Relaxed structures: I4/mmm Na4OI2(001) on Pnma GeS(100)

3 cells of Na4OI2(001) on 4 of GeS(100), with [010] along [001]; the film is strained by +4.4% and −4.2% in the plane and +0.2% along its normal. The learned potential PET-MAD placed the film on the substrate, for up to three pairs of terminations. DFT then relaxed up to 6 Å on each side of the interface, with the rest of the substrate held and the rest of the film rigid, and the same atoms of each slab alone.

The interface (40 Ge, 18 I, 36 Na, 9 O and 40 S atoms), relaxed in r2SCAN+rVV10:
143
Lattice="0 4.4093 0 -14.4083 0 0 0 0 61.44" pbc="T T F"
Ge -11.707 2.646 6.819
Ge -8.105 2.646 6.819
Ge -4.503 2.646 6.819
Ge -0.901 2.646 6.819
S -13.505 4.247 7.13
S -9.903 4.247 7.13
S -6.301 4.247 7.13
S -2.699 4.247 7.13
S -11.703 2.056 9.161
S -8.101 2.056 9.161
S -4.499 2.056 9.161
S -0.897 2.056 9.161
Ge -13.504 0.457 9.462
Ge -9.902 0.457 9.462
Ge -6.3 0.457 9.462
Ge -2.698 0.457 9.462
Ge -11.707 3.83 12.184
Ge -8.105 3.83 12.184
Ge -4.503 3.83 12.184
Ge -0.9 3.83 12.184
S -13.508 2.235 12.479
S -9.906 2.235 12.479
S -6.304 2.235 12.479
S -2.702 2.235 12.479
S -11.707 0.03 14.549
S -8.105 0.03 14.549
S -4.503 0.03 14.549
S -0.9 0.03 14.549
Ge -13.508 1.626 14.844
Ge -9.906 1.626 14.844
Ge -6.304 1.626 14.844
Ge -2.702 1.626 14.844
Ge -11.707 2.784 17.443
Ge -8.105 2.784 17.443
Ge -4.503 2.784 17.443
Ge -0.9 2.784 17.443
S -13.508 4.379 17.739
S -9.906 4.379 17.739
S -6.304 4.379 17.739
S -2.702 4.379 17.739
S -11.707 2.174 19.808
S -8.105 2.174 19.808
S -4.503 2.174 19.808
S -0.9 2.174 19.808
Ge -13.508 0.579 20.104
Ge -9.906 0.579 20.104
Ge -6.304 0.579 20.104
Ge -2.702 0.579 20.104
Ge -11.707 3.83 22.703
Ge -8.105 3.83 22.703
Ge -4.503 3.83 22.703
Ge -0.9 3.83 22.703
S -13.508 2.235 22.998
S -9.906 2.235 22.998
S -6.304 2.235 22.998
S -2.702 2.235 22.998
S -11.707 0.03 25.068
S -8.105 0.03 25.068
S -4.503 0.03 25.068
S -0.9 0.03 25.068
Ge -13.508 1.626 25.363
Ge -9.906 1.626 25.363
Ge -6.304 1.626 25.363
Ge -2.702 1.626 25.363
Ge -11.701 2.672 28.022
Ge -0.902 2.672 28.022
Ge -8.098 2.668 28.058
Ge -4.507 2.669 28.059
S -9.902 4.269 28.339
S -6.304 4.274 28.322
S -2.701 4.268 28.342
S -13.506 4.263 28.364
S -11.707 2.057 30.36
S -8.104 2.056 30.415
S -4.497 2.057 30.416
S -0.899 2.057 30.36
Ge -6.301 0.444 30.681
Ge -13.507 0.486 30.683
Ge -9.91 0.462 30.678
Ge -2.694 0.462 30.681
I -11.083 1.646 34.032
I -1.481 1.645 34.032
I -6.282 1.659 34.02
Na -13.487 3.839 34.169
Na -8.692 3.833 34.173
Na -3.872 3.833 34.173
Na -13.486 1.634 36.433
Na -8.686 1.634 36.434
Na -3.878 1.633 36.435
O -13.486 3.839 36.429
Na -11.085 3.841 36.431
O -8.681 3.838 36.43
Na -6.282 3.843 36.43
O -3.882 3.838 36.43
Na -1.478 3.84 36.431
Na -13.486 3.838 38.693
Na -8.683 3.838 38.693
Na -3.88 3.838 38.693
I -11.085 1.633 38.843
I -6.282 1.633 38.843
I -1.479 1.633 38.843
I -13.486 3.838 41.914
I -8.684 3.838 41.914
I -3.881 3.838 41.914
Na -11.085 1.634 42.065
Na -6.282 1.634 42.065
Na -1.479 1.634 42.065
Na -13.485 1.633 44.325
O -11.084 1.634 44.325
Na -8.682 1.633 44.325
O -6.281 1.634 44.325
Na -3.88 1.633 44.325
O -1.478 1.634 44.325
Na -11.086 3.839 44.324
Na -6.283 3.839 44.324
Na -1.481 3.839 44.324
Na -11.085 1.634 46.584
Na -6.282 1.634 46.584
Na -1.479 1.634 46.584
I -13.486 3.838 46.734
I -8.683 3.838 46.734
I -3.881 3.838 46.734
I -11.085 1.634 49.806
I -6.282 1.634 49.806
I -1.48 1.634 49.806
Na -13.486 3.839 49.956
Na -8.683 3.839 49.956
Na -3.881 3.839 49.956
Na -13.475 1.639 52.209
Na -8.672 1.639 52.209
Na -3.869 1.639 52.209
O -13.48 3.842 52.205
Na -11.08 3.835 52.213
O -8.677 3.842 52.205
Na -6.278 3.835 52.213
O -3.874 3.842 52.205
Na -1.475 3.835 52.213
Na -13.485 3.836 54.443
Na -8.683 3.836 54.443
Na -3.88 3.836 54.443
I -11.089 1.633 54.641
I -6.286 1.633 54.641
I -1.483 1.633 54.641

The strained slab of I4/mmm Na4OI2(001) alone (18 I, 36 Na and 9 O atoms), relaxed in r2SCAN+rVV10:
63
Lattice="0 4.4093 0 -14.4083 0 0 0 0 34.56" pbc="T T F"
I -11.087 1.613 6.969
I -6.282 1.61 6.969
I -1.478 1.613 6.966
Na -13.484 3.821 7.169
Na -8.679 3.819 7.171
Na -3.881 3.819 7.168
Na -13.484 1.617 9.412
Na -8.689 1.618 9.416
Na -3.883 1.619 9.405
O -13.482 3.821 9.402
Na -11.08 3.817 9.383
O -8.681 3.821 9.402
Na -6.276 3.82 9.386
O -3.878 3.821 9.4
Na -1.474 3.817 9.386
Na -13.487 3.821 11.646
Na -8.684 3.821 11.646
Na -3.882 3.821 11.646
I -11.086 1.616 11.796
I -6.283 1.616 11.796
I -1.48 1.616 11.796
I -13.488 3.821 14.868
I -8.685 3.821 14.868
I -3.882 3.821 14.868
Na -11.086 1.617 15.018
Na -6.283 1.617 15.018
Na -1.48 1.617 15.018
Na -13.486 1.616 17.278
O -11.085 1.617 17.278
Na -8.683 1.616 17.278
O -6.282 1.617 17.278
Na -3.881 1.616 17.278
O -1.479 1.617 17.278
Na -11.087 3.822 17.278
Na -6.285 3.822 17.278
Na -1.482 3.822 17.278
Na -11.086 1.617 19.538
Na -6.283 1.617 19.538
Na -1.48 1.617 19.538
I -13.487 3.821 19.688
I -8.685 3.821 19.688
I -3.882 3.821 19.688
I -11.086 1.617 22.76
I -6.284 1.617 22.76
I -1.481 1.617 22.76
Na -13.487 3.822 22.91
Na -8.684 3.822 22.91
Na -3.882 3.822 22.91
Na -13.476 1.622 25.163
Na -8.673 1.622 25.163
Na -3.871 1.622 25.163
O -13.481 3.825 25.159
Na -11.082 3.818 25.167
O -8.678 3.825 25.159
Na -6.279 3.818 25.167
O -3.875 3.825 25.159
Na -1.476 3.818 25.167
Na -13.486 3.819 27.397
Na -8.684 3.819 27.397
Na -3.881 3.819 27.397
I -11.09 1.616 27.594
I -6.287 1.616 27.594
I -1.485 1.616 27.594
